Relaxed structures from a DFT study of these cases:
- (cyclopentadienyl)tris(dimethylamido)hafnium adsorbed on a full inhibitor layer of butyltrihydroxysilane (bound by Si(nBu)(OH)3 + NH2* → SiC4H11O3* + NH3; 3.4 per nm²) on amorphous Si3N4 with 4.3 NH2 and 4.3 NH per nm²
- the reaction [C4H10O3Si]H* + HfCp(NMe2)3 → [C4H10O3Si]Hf(C5H5)(NMe2)2* + HNMe2 (HfCp(NMe2)3 = (cyclopentadienyl)tris(dimethylamido)hafnium) at a full inhibitor layer of butyltrihydroxysilane (bound by Si(nBu)(OH)3 + NH2* → SiC4H11O3* + NH3; 3.4 per nm²) on amorphous Si3N4 with 4.3 NH2 and 4.3 NH per nm²
- the reaction N-H* + HfCp(NMe2)3 → N-Hf(C5H5)(NMe2)2* + HNMe2 (HfCp(NMe2)3 = (cyclopentadienyl)tris(dimethylamido)hafnium) at a full inhibitor layer of butyltrihydroxysilane (bound by Si(nBu)(OH)3 + NH2* → SiC4H11O3* + NH3; 3.4 per nm²) on amorphous Si3N4 with 4.3 NH2 and 4.3 NH per nm²
- (cyclopentadienyl)tris(dimethylamido)hafnium adsorbed on a full inhibitor layer of butyltrihydroxysilane (bound by Si(nBu)(OH)3 + NH2* → SiC4H11O3* + NH3; 3.4 per nm²), less one molecule per cell, on amorphous Si3N4 with 4.3 NH2 and 4.3 NH per nm²
- the reaction [C4H10O3Si]H* + HfCp(NMe2)3 → [C4H10O3Si]Hf(C5H5)(NMe2)2* + HNMe2 (HfCp(NMe2)3 = (cyclopentadienyl)tris(dimethylamido)hafnium) at a full inhibitor layer of butyltrihydroxysilane (bound by Si(nBu)(OH)3 + NH2* → SiC4H11O3* + NH3; 3.4 per nm²), less one molecule per cell, on amorphous Si3N4 with 4.3 NH2 and 4.3 NH per nm²
- the reaction N-H* + HfCp(NMe2)3 → N-Hf(C5H5)(NMe2)2* + HNMe2 (HfCp(NMe2)3 = (cyclopentadienyl)tris(dimethylamido)hafnium) at a full inhibitor layer of butyltrihydroxysilane (bound by Si(nBu)(OH)3 + NH2* → SiC4H11O3* + NH3; 3.4 per nm²), less one molecule per cell, on amorphous Si3N4 with 4.3 NH2 and 4.3 NH per nm²

They can include metastable forms and reference structures, such as a clean host or a free molecule. Learned potentials proposed many of the starting structures, and made any amorphous part.

A slab (C27H87HfN45O12Si35), relaxed in r2SCAN+rVV10 with the first 39 atoms held:
207
Lattice="10.7284 0 0 0.5929 10.8538 0 0 0 32.5" pbc="T T F"
H 2.188 4.547 6
H 5.754 2.33 6.18
H 10.494 4.261 6.169
H 3.997 7.335 6.398
H 6.981 8.052 6.418
H 3.483 2.948 6.589
H 6.258 10.457 6.727
H 5.228 4.859 6.786
Si 1.007 4.577 6.898
H 1.956 8.568 7.009
H 10.335 1.802 7.179
N 3.734 6.919 7.282
Si 5.192 1.868 7.478
N 3.711 2.662 7.536
N 8.811 6.255 7.483
H 2.967 10.382 7.474
N 5.474 0.144 7.553
H 8.732 0.884 7.606
H 11.187 8.916 7.608
N 0.959 6.191 7.706
Si 7.428 7.49 7.714
N 8.138 0.096 7.828
Si 4.791 5.75 7.882
Si 2.231 7.385 7.867
N 10.335 8.554 8.019
N 1.193 3.546 8.275
Si 10.277 6.88 8.401
N 3.258 10.443 8.433
Si 10.619 2.415 8.501
N 6.178 6.616 8.522
Si 6.697 0.455 8.707
N 6.376 2.136 8.839
Si 2.889 3.427 8.774
Si 9.291 9.658 8.783
Si 8.696 4.95 8.914
N 7.897 8.588 8.904
N 9.094 3.269 8.985
N 3.942 4.813 9.137
N 2.371 7.853 9.543
Si 2.255 0.795 9.613
N 0.534 1.144 9.564
Si 3.477 9.257 9.628
Si 7.494 3.037 9.836
N 9.785 5.977 9.791
N 7.273 4.75 9.886
N 3.091 2.257 9.988
N 4.978 8.637 9.964
Si 6.623 8.934 10.01
Si 6.413 6.202 10.218
N 7.093 10.535 10.348
N 9.64 10.506 10.309
Si 3.926 5.072 10.828
N 3.388 10.55 10.809
Si 10.506 0.281 10.896
Si 1.993 7.06 11.103
N 4.998 6.274 11.208
N 6.923 7.652 11.167
N 2.304 5.335 11.283
N 7.766 2.493 11.46
Si 10.02 5.773 11.459
Si 8.42 10.294 11.496
Si 3.629 2.448 11.626
Si 4.814 7.947 11.607
N 0.949 9.699 11.624
N 4.632 3.786 11.668
N 0.4 7.055 11.743
N 10.514 4.145 11.825
N 3.09 7.991 12.134
N 4.722 1.26 12.209
N 10.416 1.365 12.264
Si 9.406 2.815 12.292
Si 4.334 10.716 12.258
Si 1.432 4.25 12.369
Si 10.643 8.557 12.411
N 8.959 8.826 12.358
Si 6.432 1.771 12.494
N 2.154 2.671 12.514
N 8.698 6.04 12.515
H 4.898 4.103 12.6
Si 7.87 7.503 12.608
N 5.207 9.303 12.638
Si 2.165 9.355 12.804
N 7.273 0.301 12.872
H 6.121 9.506 13.011
Si 1.213 1.403 13.229
H 8.498 5.285 13.172
N 2.901 10.849 13.315
H 7.975 0.43 13.599
H 3.691 6.514 13.623
O 6.33 2.691 13.835
N 9.051 3.312 13.898
O 1.489 4.873 13.9
N 0.915 8.725 13.859
O 6.966 7.525 13.959
O 3.986 5.734 14.119
H 9.917 3.598 14.343
H 1.099 7.9 14.417
H 8.618 2.641 14.522
H 7.633 9.929 14.48
H 4.306 1.304 14.704
O 0.728 1.732 14.75
H 10.414 6.36 14.816
Si 2.807 4.912 14.908
O 3.452 3.43 15.104
H 4.489 9.369 15.155
H 1.054 9.813 15.195
O 4.963 1.037 15.361
Si 6.199 2.133 15.382
H 9.34 7.662 15.405
O 7.666 9.548 15.374
Si 6.689 8.195 15.47
O 7.57 1.296 15.725
C 10.009 6.857 15.704
H 7.472 0.331 15.848
H 3.06 2.82 15.76
H 4.335 7.764 15.85
H 10.687 4.425 15.912
C 4.938 8.678 15.87
H 8.42 5.694 16.058
O 1.259 10.251 16.056
Si 0.966 0.977 16.204
H 5.514 4.315 16.281
H 10.82 7.315 16.268
H 3.273 0.774 16.381
O 2.522 1.328 16.635
C 6.117 3.477 16.636
C 2.416 5.656 16.566
N 9.285 5.898 16.551
H 1.44 6.131 16.574
H 7.144 3.852 16.731
H 3.133 6.464 16.736
O 7.179 7.279 16.676
C 10.024 4.649 16.752
H 9.319 3.83 16.87
H 10.156 9.291 17.078
H 5.306 10.313 17.235
C 4.951 9.277 17.292
H 9.637 1.387 17.46
H 1.942 3.756 17.524
H 2.865 9.8 17.53
C 10.701 1.579 17.64
C 2.525 4.662 17.725
H 10.613 4.723 17.661
H 7.683 10.042 17.732
H 10.813 2.65 17.801
H 3.559 4.327 17.793
H 4.579 2.671 17.928
H 5.158 6.474 17.877
H 5.685 8.752 17.907
C 5.623 2.991 18.01
C 9.68 9.128 18.031
H 6.187 0.923 18.112
H 3.267 8.211 18.089
C 3.634 9.241 18.056
C 8.384 9.559 18.388
H 7.484 2.011 18.536
Hf 8.257 7.074 18.454
C 6.407 1.851 18.646
H 7.815 4.409 18.573
H 5.633 3.838 18.7
H 1.096 10.625 18.722
C 0.451 0.847 18.907
C 5.181 6.45 18.968
H 1.475 1.166 19.13
C 2.104 5.225 19.074
H 1.04 5.478 19.052
H 9.184 3.523 19.24
H 0.499 8.028 19.192
C 10.246 8.481 19.151
H 4.782 5.483 19.302
H 2.631 6.166 19.256
C 8.501 4.362 19.424
H 4.486 7.207 19.354
H 4.081 10.841 19.436
N 6.514 6.644 19.467
C 3.819 9.78 19.466
N 9.196 5.616 19.607
C 8.153 9.207 19.737
H 9.286 0.73 19.916
H 4.631 9.258 19.983
C 10.302 1.079 20.131
C 6.05 1.684 20.116
H 1.799 3.326 20.081
H 2.916 9.681 20.07
H 4.986 1.466 20.241
H 3.442 3.949 20.21
C 2.388 4.24 20.202
C 9.302 8.537 20.209
H 10.227 2.154 20.328
H 7.886 4.103 20.3
H 7.242 9.375 20.291
H 6.617 0.874 20.578
H 6.265 2.599 20.673
C 9.985 5.543 20.815
H 10.564 4.611 20.856
H 10.695 6.367 20.889
C 6.481 6.588 20.914
H 2.154 4.662 21.181
H 9.428 8.134 21.201
H 0.781 10.158 21.214
H 6.063 5.632 21.27
H 7.477 6.692 21.344
H 5.843 7.383 21.336
C 0.113 0.382 21.373
H 1.11 0.753 21.627
H 9.355 5.553 21.722
H 10.193 0.546 22.236

A slab (C25H80HfN44O12Si35), relaxed in r2SCAN+rVV10 with the first 39 atoms held:
197
Lattice="10.7284 0 0 0.5929 10.8538 0 0 0 32.5" pbc="T T F"
H 2.188 4.547 6
H 5.754 2.33 6.18
H 10.494 4.261 6.169
H 3.997 7.335 6.398
H 6.981 8.052 6.418
H 3.483 2.948 6.589
H 6.258 10.457 6.727
H 5.228 4.859 6.786
Si 1.007 4.577 6.898
H 1.956 8.568 7.009
H 10.335 1.802 7.179
N 3.734 6.919 7.282
Si 5.192 1.868 7.478
N 3.711 2.662 7.536
N 8.811 6.255 7.483
H 2.967 10.382 7.474
N 5.474 0.144 7.553
H 8.732 0.884 7.606
H 11.187 8.916 7.608
N 0.959 6.191 7.706
Si 7.428 7.49 7.714
N 8.138 0.096 7.828
Si 4.791 5.75 7.882
Si 2.231 7.385 7.867
N 10.335 8.554 8.019
N 1.193 3.546 8.275
Si 10.277 6.88 8.401
N 3.258 10.443 8.433
Si 10.619 2.415 8.501
N 6.178 6.616 8.522
Si 6.697 0.455 8.707
N 6.376 2.136 8.839
Si 2.889 3.427 8.774
Si 9.291 9.658 8.783
Si 8.696 4.95 8.914
N 7.897 8.588 8.904
N 9.094 3.269 8.985
N 3.942 4.813 9.137
N 2.371 7.853 9.543
Si 2.258 0.794 9.614
N 0.538 1.141 9.561
Si 3.481 9.257 9.63
Si 7.495 3.037 9.835
N 9.784 5.979 9.784
N 7.272 4.749 9.884
N 3.089 2.259 9.991
N 4.979 8.633 9.979
Si 6.627 8.927 10.018
Si 6.412 6.199 10.221
N 9.641 10.516 10.305
N 7.092 10.533 10.352
Si 3.923 5.071 10.829
N 3.399 10.552 10.808
Si 10.511 0.279 10.893
Si 1.991 7.061 11.1
N 4.997 6.27 11.217
N 6.931 7.642 11.172
N 2.303 5.334 11.283
Si 10.03 5.762 11.444
N 7.765 2.492 11.458
Si 8.422 10.307 11.493
Si 3.628 2.446 11.629
Si 4.805 7.941 11.619
N 0.953 9.697 11.627
N 4.632 3.783 11.665
N 0.397 7.059 11.724
N 10.509 4.12 11.765
N 3.08 7.992 12.143
N 4.719 1.256 12.222
N 10.42 1.364 12.256
Si 9.409 2.817 12.286
Si 1.409 4.243 12.348
N 8.963 8.837 12.335
Si 4.334 10.705 12.266
Si 10.641 8.556 12.403
Si 6.432 1.785 12.495
N 2.166 2.681 12.536
N 8.719 6.028 12.501
H 4.91 4.096 12.594
Si 7.908 7.495 12.591
N 5.203 9.287 12.661
Si 2.149 9.35 12.827
N 7.282 0.319 12.882
H 6.121 9.477 13.031
Si 1.214 1.399 13.219
H 8.549 5.301 13.198
N 2.899 10.842 13.316
H 8.018 0.463 13.573
H 3.496 6.665 13.676
O 6.308 2.737 13.811
O 1.318 4.903 13.848
N 9.063 3.327 13.888
N 0.88 8.73 13.869
O 7.081 7.513 13.986
O 3.744 5.912 14.24
H 9.912 3.641 14.35
H 7.536 10.061 14.386
H 8.582 2.705 14.527
H 1.016 7.922 14.468
H 4.238 1.435 14.587
O 0.73 1.725 14.728
Si 2.517 5.104 14.961
H 4.496 8.679 15.164
O 3.221 3.689 15.325
O 7.597 9.699 15.29
H 1.01 9.865 15.283
O 4.799 1.253 15.353
Si 6.092 2.29 15.388
Si 6.908 8.204 15.479
H 7.263 0.437 15.85
O 7.392 1.409 15.85
H 2.819 3.031 15.92
C 5.136 8.34 15.983
H 5.438 4.542 16.067
O 1.265 10.3 16.125
Si 0.939 1.04 16.214
H 3.264 1.054 16.33
H 4.788 7.337 16.256
H 0.711 5.911 16.431
H 2.075 7.022 16.434
C 5.977 3.719 16.542
C 1.806 5.957 16.461
O 2.455 1.422 16.723
H 7 4.068 16.719
O 7.703 7.481 16.682
H 5.108 10.318 16.837
H 9.107 5.19 17.062
H 9.297 10.204 17.096
C 5.023 9.287 17.185
H 9.553 1.632 17.302
H 10.738 2.92 17.384
H 2.879 9.273 17.353
C 10.612 1.838 17.485
H 4.264 3.094 17.714
H 11.121 8.374 17.73
H 2.068 4.268 17.789
C 2.321 5.336 17.769
H 3.416 5.372 17.785
C 5.316 3.341 17.88
H 5.864 9.141 17.878
C 3.749 9.1 17.992
H 5.796 1.245 18.102
C 9.234 4.819 18.084
C 9.436 9.783 18.078
H 8.705 3.859 18.164
H 10.299 4.597 18.237
H 3.703 8.053 18.305
C 10.394 8.796 18.409
H 5.32 4.215 18.537
C 5.967 2.187 18.637
H 5.926 6.216 18.569
Hf 8.2 7.674 18.609
H 7.054 2.325 18.664
H 3.046 0.205 18.89
C 0.3 1.39 18.895
H 0.286 0.297 18.952
N 8.735 5.769 19.042
C 1.787 5.977 19.044
H 0.7 6.069 18.98
H 1.341 1.685 19.069
H 2.167 7 19.129
C 3.696 10.016 19.205
C 8.687 10.073 19.239
H 7.86 10.764 19.305
C 5.751 6.583 19.587
H 4.691 6.859 19.652
H 9.12 1.705 19.834
C 10.258 8.499 19.788
H 2.826 9.813 19.835
H 4.594 9.902 19.816
N 6.61 7.716 19.891
H 4.331 1.952 20.04
C 10.171 1.95 20.02
H 10.241 3.04 20.015
C 5.416 2.079 20.053
H 1.721 4.171 20.242
C 2.165 5.17 20.281
H 5.92 5.735 20.272
H 10.842 7.783 20.346
C 9.203 9.28 20.298
H 3.248 5.042 20.353
C 8.831 5.288 20.402
H 8.306 4.328 20.525
H 5.841 1.232 20.598
H 5.638 2.985 20.624
H 9.875 5.125 20.714
H 8.385 6.008 21.094
H 1.825 5.651 21.201
C 6.254 8.305 21.16
H 5.165 8.393 21.263
H 6.673 9.307 21.261
H 8.854 9.272 21.318
H 10.507 0.328 21.413
C 10.595 1.417 21.381
H 0.91 1.67 21.591
H 6.607 7.701 22.012
H 9.983 1.829 22.186

A slab (C23H78HfN46O9Si34), relaxed in r2SCAN+rVV10 with the first 39 atoms held:
191
Lattice="10.7284 0 0 0.5929 10.8538 0 0 0 30" pbc="T T F"
H 2.188 4.547 6
H 5.754 2.33 6.18
H 10.494 4.261 6.169
H 3.997 7.335 6.398
H 6.981 8.052 6.418
H 3.483 2.948 6.589
H 6.258 10.457 6.727
H 5.228 4.859 6.786
Si 1.007 4.577 6.898
H 1.956 8.568 7.009
H 10.335 1.802 7.178
N 3.734 6.919 7.282
Si 5.192 1.868 7.478
N 3.711 2.662 7.536
N 8.811 6.255 7.483
H 2.967 10.382 7.474
N 5.474 0.144 7.553
H 8.732 0.884 7.606
H 11.187 8.916 7.608
N 0.959 6.191 7.706
Si 7.428 7.49 7.714
N 8.138 0.096 7.828
Si 4.791 5.75 7.882
Si 2.231 7.385 7.867
N 10.335 8.554 8.019
N 1.193 3.546 8.275
Si 10.277 6.88 8.401
N 3.258 10.443 8.433
Si 10.619 2.415 8.501
N 6.178 6.616 8.522
Si 6.697 0.455 8.707
N 6.376 2.136 8.839
Si 2.889 3.427 8.774
Si 9.291 9.658 8.783
Si 8.696 4.95 8.914
N 7.897 8.588 8.904
N 9.094 3.269 8.985
N 3.942 4.813 9.137
N 2.371 7.853 9.543
Si 2.259 0.795 9.618
N 0.539 1.136 9.556
Si 3.482 9.263 9.631
Si 7.497 3.026 9.844
N 9.799 5.961 9.786
N 7.274 4.741 9.892
N 3.081 2.256 9.993
N 4.977 8.643 10.012
Si 6.638 8.927 10.03
Si 6.417 6.195 10.213
N 7.098 10.537 10.338
N 9.639 10.527 10.312
Si 3.919 5.085 10.822
N 3.408 10.554 10.82
Si 10.518 0.273 10.889
Si 1.967 7.054 11.094
N 6.997 7.602 11.101
N 5.001 6.279 11.229
N 2.292 5.332 11.268
N 7.79 2.454 11.458
Si 10.028 5.747 11.451
Si 8.414 10.358 11.515
Si 3.649 2.443 11.623
N 4.62 3.789 11.608
Si 4.745 7.938 11.619
N 0.961 9.682 11.604
N 11.111 7.055 11.731
N 10.51 4.114 11.825
N 3.045 7.96 12.168
N 4.725 1.268 12.253
N 10.475 1.35 12.262
Si 9.419 2.761 12.283
Si 1.434 4.236 12.35
N 8.957 8.861 12.336
Si 4.366 10.71 12.276
Si 10.626 8.564 12.382
H 5.094 4.009 12.482
N 8.726 6.042 12.513
Si 7.91 7.518 12.526
Si 6.444 1.781 12.571
N 2.194 2.683 12.552
N 5.256 9.282 12.612
Si 2.14 9.356 12.819
N 7.366 0.386 12.903
Si 1.255 1.394 13.225
H 8.529 5.33 13.208
N 2.916 10.818 13.332
H 5.597 9.149 13.554
N 6.191 2.915 13.806
O 1.437 4.924 13.845
H 3.453 6.797 13.768
H 7.852 10.691 13.752
N 9.026 3.214 13.908
O 7.043 7.565 13.898
N 0.848 8.772 13.868
H 6.936 3.499 14.153
H 5.371 2.907 14.397
H 9.834 3.601 14.382
H 8.642 2.479 14.492
O 3.691 6.249 14.543
H 0.989 7.994 14.503
O 0.836 1.769 14.757
H 10.797 10.021 14.88
Si 2.555 5.157 15.015
O 3.407 3.781 15.314
H 9.462 6.905 15.346
H 2.862 2.985 15.363
Si 7.315 7.992 15.464
O 7.681 9.585 15.539
O 10.395 10.708 15.481
H 5.233 7.222 15.707
H 8.595 9.887 15.681
Si 0.123 0.988 16.036
C 8.708 6.968 16.145
H 0.826 6.384 16.202
O 5.857 7.802 16.17
H 6.89 1.483 16.307
H 8.351 5.94 16.284
H 3.126 8.079 16.368
H 2.541 10.605 16.443
H 5.159 1.784 16.495
H 9.797 3.123 16.53
C 1.641 5.723 16.516
H 7.477 3.844 16.633
H 5.749 4.237 16.727
O 1.344 0.333 16.914
H 1.142 4.837 16.933
C 6.092 1.597 17.058
C 9.954 2.203 17.108
H 8.949 1.835 17.346
C 6.619 3.91 17.325
H 1.688 8.396 17.334
H 9.801 8.468 17.265
C 9.352 7.481 17.437
C 2.673 7.915 17.354
H 5.984 0.637 17.569
C 2.491 6.419 17.59
H 3.48 5.948 17.658
H 10.179 6.822 17.72
H 3.484 3.381 17.905
N 6.392 2.656 17.999
H 6.852 4.705 18.041
H 1.001 2.836 18.179
H 3.671 9.623 18.271
C 10.693 2.567 18.401
H 4.535 8.099 18.436
H 7.636 8.336 18.427
C 3.542 8.551 18.431
H 9.969 4.587 18.517
H 2.028 6.279 18.574
C 8.394 7.566 18.617
H 7.848 6.62 18.705
H 10.765 1.683 19.046
C 3.506 3.192 18.97
H 2.981 1.038 19.105
C 10.042 3.708 19.173
H 8.258 10.549 19.231
H 9.011 3.443 19.436
H 3.093 8.418 19.419
C 3.257 1.955 19.604
H 4.073 5.178 19.814
H 9.736 8.761 19.829
H 8.014 1.296 19.892
Hf 5.706 2.507 19.938
C 9.133 7.854 19.915
H 6.123 9.444 19.859
C 3.83 4.138 19.976
C 7.498 0.349 20.1
H 1.128 4.364 20.168
H 9.812 7.032 20.157
N 6.079 0.565 20.349
H 6.435 5.443 20.254
C 10.838 4.06 20.423
C 5.995 10.186 20.661
H 8.449 7.986 20.755
H 4.926 10.353 20.788
C 3.424 2.138 21.001
H 10.373 4.868 20.991
H 8.024 5.422 21.017
H 8.589 10.748 20.968
H 0.193 3.195 21.086
N 6.962 3.601 21.132
C 6.995 5.045 21.106
C 3.768 3.487 21.232
H 6.385 9.733 21.585
H 3.307 1.379 21.76
H 6.564 5.487 22.021
H 3.975 3.939 22.19
H 7.65 2.002 22.309
C 7.686 3.092 22.278
H 8.742 3.397 22.258
H 7.261 3.467 23.223

A slab (C23H78HfN46O9Si34), relaxed in r2SCAN+rVV10 with the first 39 atoms held:
191
Lattice="10.7284 0 0 0.5929 10.8538 0 0 0 30" pbc="T T F"
H 2.188 4.547 6
H 5.754 2.33 6.18
H 10.494 4.261 6.169
H 3.997 7.335 6.398
H 6.981 8.052 6.418
H 3.483 2.948 6.589
H 6.258 10.457 6.727
H 5.228 4.859 6.786
Si 1.007 4.577 6.898
H 1.956 8.568 7.009
H 10.335 1.802 7.178
N 3.734 6.919 7.282
Si 5.192 1.868 7.478
N 3.711 2.662 7.536
N 8.811 6.255 7.483
H 2.967 10.382 7.474
N 5.474 0.144 7.553
H 8.732 0.884 7.606
H 11.187 8.916 7.608
N 0.959 6.191 7.706
Si 7.428 7.49 7.714
N 8.138 0.096 7.828
Si 4.791 5.75 7.882
Si 2.231 7.385 7.867
N 10.335 8.554 8.019
N 1.193 3.546 8.275
Si 10.277 6.88 8.401
N 3.258 10.443 8.433
Si 10.619 2.415 8.501
N 6.178 6.616 8.522
Si 6.697 0.455 8.707
N 6.376 2.136 8.839
Si 2.889 3.427 8.774
Si 9.291 9.658 8.783
Si 8.696 4.95 8.914
N 7.897 8.588 8.904
N 9.094 3.269 8.985
N 3.942 4.813 9.137
N 2.371 7.853 9.543
Si 2.261 0.795 9.616
N 0.543 1.143 9.559
Si 3.482 9.26 9.632
Si 7.495 3.028 9.85
N 9.787 5.974 9.784
N 7.276 4.746 9.897
N 3.082 2.258 9.996
N 4.979 8.634 9.986
Si 6.629 8.937 10.016
Si 6.411 6.197 10.218
N 7.1 10.539 10.339
N 9.645 10.54 10.302
Si 3.927 5.07 10.826
N 3.407 10.555 10.818
Si 10.523 0.278 10.889
Si 1.989 7.053 11.09
N 6.939 7.637 11.149
N 5.001 6.268 11.231
N 2.307 5.329 11.289
Si 10.032 5.746 11.441
N 7.785 2.456 11.469
Si 8.428 10.344 11.5
Si 3.653 2.44 11.626
N 4.639 3.775 11.607
Si 4.798 7.939 11.622
N 0.965 9.683 11.59
N 0.401 7.044 11.721
N 10.5 4.099 11.769
N 3.072 7.981 12.137
N 4.726 1.257 12.258
N 10.475 1.35 12.273
Si 9.421 2.768 12.281
Si 1.413 4.232 12.34
N 8.981 8.846 12.29
Si 4.356 10.707 12.278
Si 10.645 8.553 12.367
H 5.096 3.989 12.494
N 8.724 6.04 12.503
Si 7.929 7.523 12.539
Si 6.446 1.763 12.575
N 2.2 2.693 12.562
N 5.199 9.275 12.672
Si 2.148 9.351 12.798
N 7.328 0.332 12.89
H 6.093 9.408 13.117
Si 1.257 1.404 13.232
H 8.542 5.33 13.206
N 2.908 10.82 13.326
N 6.208 2.893 13.82
O 1.267 4.899 13.823
H 3.202 6.943 13.765
N 0.868 8.75 13.847
H 8.019 10.738 13.798
N 9.066 3.231 13.914
O 7.1 7.635 13.928
H 6.986 3.429 14.177
H 9.891 3.619 14.363
H 8.708 2.498 14.519
H 5.492 2.749 14.519
H 1.046 7.962 14.461
O 3.148 6.625 14.688
O 0.882 1.743 14.786
H 11.008 9.891 14.976
Si 2.203 5.36 15.081
H 2.807 3.248 15.384
O 8.102 9.604 15.434
O 3.203 4.121 15.484
Si 7.31 8.179 15.469
H 3.082 10.545 15.494
H 4.936 7.708 15.741
H 5.284 9.405 15.653
H 9.036 9.752 15.66
O 10.725 10.549 15.683
H 10.884 6.321 15.975
Si 0.632 0.714 16.069
C 5.612 8.474 16.136
H 8.006 6.201 16.284
O 8.276 7.123 16.274
O 2.623 10.752 16.321
C 1.052 5.884 16.437
H 8.319 1.28 16.565
H 5.864 0.258 16.758
C 7.432 1.83 16.844
C 6.128 1.287 16.944
H 1.918 7.808 16.936
H 0.694 4.99 16.966
C 7.362 3.203 17.177
H 8.205 3.879 17.242
C 5.254 2.323 17.345
H 10.209 2.452 17.344
H 1.924 3.05 17.405
C 1.633 6.88 17.447
H 4.191 2.234 17.514
C 6.016 3.509 17.491
C 0.241 1.698 17.581
C 5.439 8.576 17.658
H 5.624 4.47 17.79
H 9.003 10.421 17.773
H 2.562 6.484 17.874
H 4.769 6.557 17.873
H 4.462 9.024 17.875
H 6.495 6.766 18.128
H 6.189 9.244 18.102
C 1.485 2.383 18.157
H 10.497 7.669 18.152
H 10.513 1.045 18.334
C 5.516 7.213 18.336
H 2.248 1.627 18.371
C 0.662 7.2 18.577
H 8.487 9.043 18.755
C 8.943 10.047 18.791
H 2.668 4.757 19.05
H 11.054 6.26 19.032
H 7.528 5.079 19.22
H 1.661 9.018 19.218
H 9.97 9.908 19.158
Hf 6.75 1.93 19.325
H 0.351 3.844 19.254
C 1.219 3.193 19.418
H 4.355 0.211 19.462
N 7.597 0.084 19.646
C 1.278 8.086 19.648
C 2.429 4.024 19.824
C 5.291 7.277 19.839
H 9.149 4.963 19.934
H 3.313 3.394 19.956
C 8.083 4.729 20.09
H 2.114 7.576 20.133
H 4.338 7.758 20.068
H 0.934 2.511 20.228
N 7.873 3.316 20.317
H 5.284 6.281 20.289
H 6.077 7.859 20.326
C 4.234 0.683 20.442
H 0.554 8.345 20.424
H 3.197 1.048 20.51
N 5.194 1.752 20.636
H 2.257 4.569 20.755
H 7.676 9.337 20.931
H 7.751 5.325 20.953
C 8.109 10.348 20.974
H 4.941 10.746 21.201
H 9.669 3.082 21.419
H 9.106 10.246 21.429
C 8.589 2.898 21.512
H 6.898 0.096 21.643
H 8.451 1.833 21.707
C 5.008 2.399 21.916
H 3.983 2.783 22.033
H 5.699 3.235 22.025
H 8.24 3.45 22.398
H 5.18 1.699 22.751
